Relaxed structures: Cmcm InBr(110) on C2/c ZrMo2O8(001)

3 cells of InBr(110) on 2 of ZrMo2O8(001), with [1-12] along [010]; the film is strained by +2.9% and −1.1% in the plane and −0.9% along its normal. The learned potential PET-MAD placed the film on the substrate, for up to three pairs of terminations. DFT then relaxed up to 6 Å on each side of the interface, with the rest of the substrate held and the rest of the film rigid, and the same atoms of each slab alone.

The interface (36 Br, 36 In, 24 Mo, 96 O and 12 Zr atoms), relaxed in r2SCAN+rVV10:
204
Lattice="-4.4336 6.481 0 -9.4739 -6.481 0 0 0 57.6" pbc="T T F"
O -9.433 0.001 7.161
O -2.479 0.001 7.161
O -9.348 -5.004 7.33
O -6.828 1.477 7.33
O -7.903 -2.4 7.947
O -5.383 4.081 7.947
O -10.571 -2.638 8.113
O -12.391 -0.728 8.132
O -5.437 -0.728 8.132
O -8.051 3.843 8.113
Mo -9.189 -3.576 8.429
Zr -7.484 -0.339 8.397
Zr -0.531 -0.339 8.397
Mo -10.7 -0.066 8.408
Mo -3.746 -0.066 8.408
Mo -6.668 2.905 8.429
O -11.105 1.538 8.786
O -4.151 1.538 8.786
O -9.823 -5.156 9.647
O -9.337 -0.54 9.6
O -2.384 -0.54 9.6
O -7.303 1.325 9.647
O -9.028 -3.113 10.381
O -7.055 -1.191 10.419
O -6.508 3.368 10.381
O -4.535 5.29 10.419
O -5.496 -3.438 11.017
O -2.976 3.043 11.017
O -11.223 -1.02 11.207
O -4.269 -1.019 11.207
Mo -9.787 -4.66 11.537
Mo -7.267 1.822 11.537
Mo -5.784 -1.879 11.575
Zr -9.119 -1.351 11.569
Zr -2.165 -1.351 11.569
Mo -3.264 4.602 11.575
O -8.637 0.741 11.835
O -1.683 0.741 11.835
O -8.481 -5.537 12.136
O -5.96 0.944 12.136
O -9.962 -3.148 12.624
O -7.441 3.333 12.624
O -7.47 -1.929 12.737
O -4.949 4.552 12.737
O -12.239 -2.04 13.513
O -5.286 -2.04 13.513
O -9.747 -0.821 13.626
O -2.794 -0.821 13.626
O -11.22 1.522 14.175
O -4.266 1.522 14.175
O -8.529 1.754 14.446
O -1.575 1.754 14.446
Zr -10.587 -2.677 14.702
Mo -6.989 -2.117 14.653
Zr -8.066 3.804 14.702
Mo -4.469 4.364 14.653
Mo -9.892 0.654 14.751
Mo -2.939 0.654 14.751
O -8.508 -2.989 14.958
O -5.988 3.492 14.958
O -7.318 -0.565 15.229
O -4.797 5.916 15.229
O -5.667 -2.787 15.779
O -3.147 3.694 15.779
O -10.582 -0.906 15.892
O -3.628 -0.906 15.892
O -9.893 1.17 16.667
O -2.94 1.17 16.667
O -10.375 -3.43 16.78
O -7.855 3.051 16.78
O -8.724 -5.652 17.329
O -6.204 0.829 17.329
O -7.533 -3.228 17.601
O -5.013 3.253 17.601
Mo -10.583 -0.39 17.807
Mo -3.629 -0.39 17.807
Mo -9.052 -4.1 17.905
Zr -5.455 -3.54 17.856
Mo -6.532 2.381 17.905
Zr -2.935 2.941 17.856
O -11.946 -1.49 18.112
O -4.992 -1.49 18.112
O -9.256 -1.258 18.383
O -2.302 -1.258 18.383
O -10.728 1.085 18.933
O -3.774 1.085 18.933
O -10.756 -4.177 19.046
O -8.236 2.304 19.046
O -8.572 -4.288 19.821
O -6.052 2.193 19.821
O -6.08 -3.069 19.934
O -3.56 3.412 19.934
O -4.957 5.815 20.354
O -7.476 -0.675 20.464
O -4.801 -0.499 20.741
O -11.769 -0.494 20.804
Mo -10.3 -4.38 20.948
Zr -11.359 1.578 21.021
Zr -4.391 1.57 21.006
Mo -7.76 2.108 20.964
Mo -3.697 4.917 21.021
Mo -6.177 -1.572 21.055
O -9.287 1.243 21.333
O -2.311 1.189 21.252
O -10.684 -2.858 21.548
O -8.052 3.657 21.554
O -8.948 -5.005 22.08
O -6.415 1.465 22.069
O -6.853 -3.163 22.196
O -4.367 3.352 22.182
O -6.156 -1.043 22.938
O -3.869 5.481 22.894
O -9.03 -1.318 23.061
O -4.179 0.821 23.088
O -11.218 0.69 23.271
Mo -9.621 0.016 23.964
O -1.381 1.01 24.037
O -8.253 1.182 23.994
Zr -8.857 -5.724 24.111
Mo -7.02 -2.561 24.069
Zr -6.224 0.739 24.147
Mo -4.404 3.913 24.093
O -8.421 -3.64 24.377
O -5.82 2.906 24.417
O -2.885 -1.201 24.542
Mo -3.087 0.467 24.534
O -3.098 2.962 24.668
O -5.752 -3.399 24.792
O -7.103 -1.053 25.139
O -4.29 5.355 25.227
O -9.941 -0.586 25.567
O -4.692 0.66 25.552
Br -7.905 -5.295 26.721
Br -7.535 1.447 26.942
Br -2.096 0.922 26.953
In -12.111 -1.615 27.29
In -8.105 -1.302 27.319
In -4.769 2.09 27.734
In -6.994 4.6 28.136
In -5.561 -3.663 28.348
In -9.888 -3.687 28.847
Br -5.046 -0.211 29.44
Br -9.999 -0.028 29.512
Br -4.78 6.157 29.656
Br -7.552 -3.528 30.823
Br -7.435 2.908 30.76
Br -2.799 2.877 30.795
In -12.132 0.112 31.819
In -7.496 0.112 31.819
In -2.861 0.112 31.819
In -9.855 -2.251 32.685
In -5.22 -2.251 32.685
In -5.017 4.23 32.685
Br -9.957 -5.047 33.71
Br -9.755 1.434 33.71
Br -5.119 1.434 33.71
Br -12.186 -2.024 34.977
Br -7.55 -2.024 34.977
Br -7.348 4.457 34.977
In -7.65 -4.82 36.003
In -7.448 1.661 36.003
In -2.812 1.661 36.003
In -9.807 -0.702 36.869
In -5.171 -0.702 36.869
In -4.969 5.779 36.869
Br -9.908 -3.499 37.894
Br -5.273 -3.499 37.894
Br -5.071 2.982 37.894
Br -12.138 -0.476 39.161
Br -7.502 -0.476 39.161
Br -2.866 -0.476 39.161
In -7.602 -3.272 40.187
In -7.4 3.209 40.187
In -2.764 3.209 40.187
In -9.961 -5.635 41.053
In -9.759 0.846 41.053
In -5.123 0.846 41.053
Br -9.86 -1.95 42.078
Br -5.224 -1.95 42.078
Br -5.022 4.531 42.078
Br -12.09 1.072 43.345
Br -7.454 1.072 43.345
Br -2.818 1.072 43.345
In -12.189 -1.724 44.371
In -7.554 -1.724 44.371
In -2.918 -1.724 44.371
In -9.913 -4.087 45.237
In -9.71 2.394 45.237
In -5.075 2.394 45.237
Br -9.808 -0.402 46.284
Br -5.172 -0.402 46.284
Br -4.97 6.079 46.284
Br -7.614 -3.731 47.563
Br -7.412 2.75 47.563
Br -2.776 2.75 47.563
In -12.172 -0.023 48.813
In -7.537 -0.023 48.813
In -2.901 -0.023 48.813
In -9.902 -2.602 49.333
In -5.266 -2.602 49.333
In -5.064 3.879 49.333
Br -10.002 -5.245 50.447
Br -9.799 1.236 50.447
Br -5.163 1.236 50.447

The strained slab of Cmcm InBr(110) alone (36 Br and 36 In atoms), relaxed in r2SCAN+rVV10:
72
Lattice="-4.4336 6.481 0 -9.4739 -6.481 0 0 0 38.4" pbc="T T F"
Br -12.075 1.222 7.347
Br -7.443 1.223 7.347
Br -2.806 1.227 7.344
In -12.17 -1.412 8.474
In -7.537 -1.41 8.471
In -2.901 -1.405 8.468
In -9.904 -3.956 8.899
In -9.704 2.527 8.903
In -5.071 2.528 8.901
Br -9.823 -0.204 10.202
Br -5.187 -0.201 10.201
Br -0.554 -0.203 10.201
Br -7.634 -3.58 11.412
Br -7.431 2.901 11.411
Br -2.797 2.901 11.411
In -12.162 0.129 12.488
In -7.526 0.129 12.488
In -2.89 0.129 12.488
In -9.885 -2.234 13.354
In -5.249 -2.234 13.354
In -5.047 4.247 13.354
Br -9.987 -5.031 14.38
Br -9.784 1.45 14.38
Br -5.149 1.45 14.38
Br -12.216 -2.008 15.646
Br -7.58 -2.008 15.646
Br -2.944 -2.008 15.646
In -7.68 -4.804 16.672
In -7.478 1.677 16.672
In -2.842 1.677 16.672
In -9.837 -0.686 17.538
In -5.201 -0.686 17.538
In -4.999 5.795 17.538
Br -9.938 -3.482 18.564
Br -5.302 -3.482 18.564
Br -5.1 2.999 18.564
Br -12.168 -0.459 19.83
Br -7.532 -0.459 19.83
Br -2.896 -0.459 19.83
In -7.632 -3.255 20.856
In -7.429 3.226 20.856
In -2.794 3.226 20.856
In -9.991 -5.619 21.722
In -9.789 0.862 21.722
In -5.153 0.862 21.722
Br -9.89 -1.934 22.747
Br -5.254 -1.934 22.747
Br -5.052 4.547 22.747
Br -12.119 1.089 24.014
Br -7.484 1.089 24.014
Br -2.848 1.089 24.014
In -12.219 -1.707 25.04
In -7.583 -1.707 25.04
In -2.948 -1.707 25.04
In -9.943 -4.07 25.906
In -9.74 2.411 25.906
In -5.104 2.411 25.906
Br -9.837 -0.385 26.954
Br -5.202 -0.385 26.954
Br -0.566 -0.385 26.954
Br -7.644 -3.714 28.232
Br -7.442 2.767 28.232
Br -2.806 2.767 28.232
In -12.202 -0.006 29.483
In -7.566 -0.006 29.483
In -2.931 -0.006 29.483
In -9.932 -2.586 30.003
In -5.296 -2.586 30.003
In -5.094 3.895 30.003
Br -10.031 -5.229 31.116
Br -9.829 1.252 31.116
Br -5.193 1.252 31.116

The interface (36 Br, 36 In, 24 Mo, 96 O and 12 Zr atoms), relaxed in r2SCAN+rVV10:
204
Lattice="-4.4336 6.481 0 -9.4739 -6.481 0 0 0 57.6" pbc="T T F"
O -9.433 0.001 6.882
O -2.479 0.001 6.882
O -9.348 -5.004 7.05
O -6.828 1.477 7.05
O -7.903 -2.4 7.668
O -5.383 4.081 7.668
O -10.571 -2.638 7.834
O -8.051 3.843 7.834
O -12.391 -0.728 7.853
O -5.437 -0.728 7.853
Mo -9.189 -3.576 8.149
Zr -7.484 -0.339 8.118
Zr -0.531 -0.339 8.118
Mo -10.7 -0.066 8.128
Mo -3.746 -0.066 8.128
Mo -6.668 2.905 8.149
O -11.105 1.538 8.506
O -4.151 1.538 8.506
O -9.337 -0.54 9.321
O -2.384 -0.54 9.321
O -9.823 -5.156 9.367
O -7.303 1.325 9.367
O -9.028 -3.113 10.101
O -7.055 -1.191 10.14
O -6.508 3.368 10.101
O -4.535 5.29 10.14
O -5.496 -3.438 10.737
O -2.976 3.043 10.737
O -11.223 -1.02 10.928
O -4.269 -1.019 10.928
Mo -9.787 -4.66 11.258
Mo -5.784 -1.879 11.295
Zr -9.119 -1.351 11.29
Zr -2.165 -1.351 11.29
Mo -7.267 1.822 11.258
Mo -3.264 4.602 11.295
O -8.637 0.741 11.555
O -1.683 0.741 11.555
O -8.481 -5.537 11.856
O -5.96 0.944 11.856
O -9.962 -3.148 12.345
O -7.441 3.333 12.345
O -7.47 -1.929 12.458
O -4.949 4.552 12.458
O -12.239 -2.04 13.233
O -5.286 -2.04 13.233
O -9.747 -0.821 13.346
O -2.794 -0.821 13.346
O -11.22 1.522 13.896
O -4.266 1.522 13.896
O -8.529 1.754 14.167
O -1.575 1.754 14.167
Zr -10.587 -2.677 14.423
Mo -6.989 -2.117 14.374
Zr -8.066 3.804 14.423
Mo -4.469 4.364 14.374
Mo -9.892 0.654 14.472
Mo -2.939 0.654 14.472
O -8.508 -2.989 14.678
O -5.988 3.492 14.678
O -7.318 -0.565 14.95
O -4.797 5.916 14.95
O -5.667 -2.787 15.499
O -3.147 3.694 15.499
O -10.582 -0.906 15.612
O -3.628 -0.906 15.612
O -9.893 1.17 16.387
O -2.94 1.17 16.387
O -10.375 -3.43 16.5
O -7.855 3.051 16.5
O -8.724 -5.652 17.05
O -6.204 0.829 17.05
O -7.533 -3.228 17.321
O -5.013 3.253 17.321
Mo -10.583 -0.39 17.528
Mo -3.629 -0.39 17.528
Mo -9.052 -4.1 17.626
Zr -5.455 -3.54 17.577
Mo -6.532 2.381 17.626
Zr -2.935 2.941 17.577
O -11.946 -1.49 17.833
O -4.992 -1.49 17.833
O -9.256 -1.258 18.104
O -2.302 -1.258 18.104
O -10.728 1.085 18.653
O -3.774 1.085 18.653
O -10.756 -4.177 18.766
O -8.236 2.304 18.766
O -8.572 -4.288 19.541
O -6.052 2.193 19.541
O -6.08 -3.069 19.654
O -3.56 3.412 19.654
O -7.497 -0.642 20.147
O -5.017 5.81 20.073
O -4.818 -0.496 20.419
O -11.828 -0.488 20.515
Mo -10.273 -4.337 20.683
Mo -6.204 -1.555 20.73
Zr -4.393 1.584 20.679
Mo -7.743 2.116 20.694
Mo -3.756 4.921 20.741
Zr -11.366 1.565 20.751
O -2.301 1.255 21.025
O -9.296 1.289 21.147
O -10.608 -2.797 21.272
O -7.992 3.674 21.274
O -8.984 -5.021 21.831
O -6.438 1.418 21.81
O -6.994 -3.12 21.854
O -4.507 3.365 21.868
O -6.101 -1.083 22.622
O -3.884 5.462 22.624
O -4.168 0.812 22.691
O -8.887 -1.173 22.811
O -11.206 0.726 22.946
Mo -7.09 -2.566 23.727
O -2.547 -1.304 23.674
Mo -9.545 0.178 23.657
Mo -4.449 3.862 23.795
Zr -8.775 -5.78 23.901
Zr -6.114 0.627 23.875
O -8.085 1.273 23.946
Mo -2.962 0.329 23.968
O -8.468 -3.626 24.097
O -1.288 1.05 24.075
O -3.072 2.943 24.229
O -5.784 -3.496 24.331
O -5.769 2.715 24.282
O -6.985 -1.107 24.858
O -4.291 5.244 24.936
O -4.31 0.235 25.138
O -9.951 -0.444 25.183
In -7.991 3.428 25.639
Br -7.894 -5.401 26.43
In -11.487 -2.275 26.505
Br -6.72 1.099 27.186
In -6.72 -1.929 27.258
Br -2.131 1.069 27.411
Br -9.396 -1.656 28.721
Br -4.231 4.578 28.703
Br -4.142 -1.823 28.936
In -9.366 -5.517 29.283
In -4.131 0.987 29.569
In -8.783 1.06 29.802
In -6.381 3.329 30.503
In -6.879 -3.311 30.649
In -11.45 -3.105 30.634
Br -6.805 -0.428 31.548
Br -1.944 -0.339 31.616
Br -11.333 -0.328 31.68
Br -9.079 -3.392 32.833
Br -8.877 3.089 32.833
Br -4.241 3.089 32.833
In -8.979 -0.596 33.859
In -4.343 -0.596 33.859
In -4.141 5.885 33.859
In -11.256 1.767 34.725
In -6.62 1.767 34.725
In -1.984 1.767 34.725
Br -11.357 -1.917 35.751
Br -6.721 -1.917 35.751
Br -6.519 4.564 35.751
Br -9.127 -4.94 37.017
Br -8.925 1.541 37.017
Br -4.289 1.541 37.017
In -9.027 -2.144 38.043
In -4.392 -2.144 38.043
In -4.189 4.337 38.043
In -11.304 0.219 38.909
In -6.668 0.219 38.909
In -2.033 0.219 38.909
Br -11.405 -3.466 39.935
Br -6.769 -3.466 39.935
Br -6.567 3.015 39.935
Br -13.609 -0.008 41.201
Br -8.973 -0.008 41.201
Br -4.338 -0.008 41.201
In -9.076 -3.692 42.227
In -8.874 2.789 42.227
In -4.238 2.789 42.227
In -11.353 -1.329 43.093
In -6.717 -1.329 43.093
In -2.081 -1.329 43.093
Br -11.251 1.467 44.119
Br -6.615 1.467 44.119
Br -1.979 1.467 44.119
Br -9.022 -1.556 45.385
Br -4.386 -1.556 45.385
Br -4.184 4.925 45.385
In -9.113 -5.233 46.3
In -8.911 1.248 46.3
In -4.275 1.248 46.3
In -11.384 -2.963 47.524
In -6.749 -2.963 47.524
In -6.546 3.518 47.524
Br -11.308 -0.022 48.464
Br -6.672 -0.022 48.464
Br -2.036 -0.022 48.464
Br -9.058 -3.124 49.623
Br -8.856 3.357 49.623
Br -4.22 3.357 49.623
In -13.631 -0.33 50.504
In -8.995 -0.33 50.504
In -4.359 -0.33 50.504

The strained slab of Cmcm InBr(110) alone (36 Br and 36 In atoms), relaxed in r2SCAN+rVV10:
72
Lattice="-4.4336 6.481 0 -9.4739 -6.481 0 0 0 38.4" pbc="T T F"
In -11.361 -1.712 7.24
In -6.726 -1.71 7.242
In -6.523 4.77 7.241
Br -11.306 1.1 8.085
Br -6.671 1.101 8.085
Br -2.035 1.101 8.085
Br -9.048 -1.966 9.243
Br -4.413 -1.967 9.243
Br -4.21 4.514 9.242
In -9.155 -5.518 10.177
In -8.954 0.964 10.177
In -4.317 0.963 10.177
In -11.422 -3.273 11.377
In -6.787 -3.273 11.378
In -6.584 3.208 11.377
Br -11.342 -0.474 12.286
Br -6.706 -0.474 12.286
Br -2.07 -0.475 12.286
Br -9.088 -3.501 13.553
Br -8.886 2.98 13.553
Br -4.25 2.98 13.553
In -8.988 -0.704 14.579
In -4.352 -0.704 14.579
In -4.15 5.777 14.579
In -11.265 1.659 15.444
In -6.629 1.659 15.444
In -1.993 1.659 15.444
Br -11.366 -2.026 16.47
Br -6.73 -2.026 16.47
Br -6.528 4.455 16.47
Br -9.136 -5.049 17.736
Br -8.934 1.432 17.736
Br -4.298 1.432 17.736
In -9.036 -2.253 18.763
In -4.401 -2.253 18.763
In -4.198 4.228 18.763
In -11.313 0.11 19.628
In -6.677 0.11 19.628
In -2.041 0.11 19.628
Br -11.414 -3.574 20.654
Br -6.778 -3.574 20.654
Br -6.576 2.907 20.654
Br -13.618 -0.116 21.92
Br -8.982 -0.116 21.92
Br -4.347 -0.116 21.92
In -9.085 -3.801 22.947
In -8.883 2.68 22.947
In -4.247 2.68 22.947
In -11.361 -1.438 23.812
In -6.726 -1.438 23.812
In -6.523 5.043 23.812
Br -11.26 1.358 24.838
Br -6.624 1.358 24.838
Br -1.988 1.358 24.838
Br -9.031 -1.664 26.104
Br -4.395 -1.664 26.104
Br -4.193 4.817 26.104
In -9.122 -5.341 27.02
In -8.92 1.14 27.02
In -4.284 1.14 27.02
In -11.393 -3.072 28.244
In -6.758 -3.072 28.244
In -6.555 3.409 28.244
Br -11.316 -0.13 29.183
Br -6.681 -0.13 29.183
Br -2.045 -0.13 29.183
Br -9.067 -3.233 30.342
Br -8.865 3.248 30.342
Br -4.229 3.248 30.342
In -9.004 -0.438 31.223
In -4.368 -0.438 31.223
In -4.166 6.043 31.223
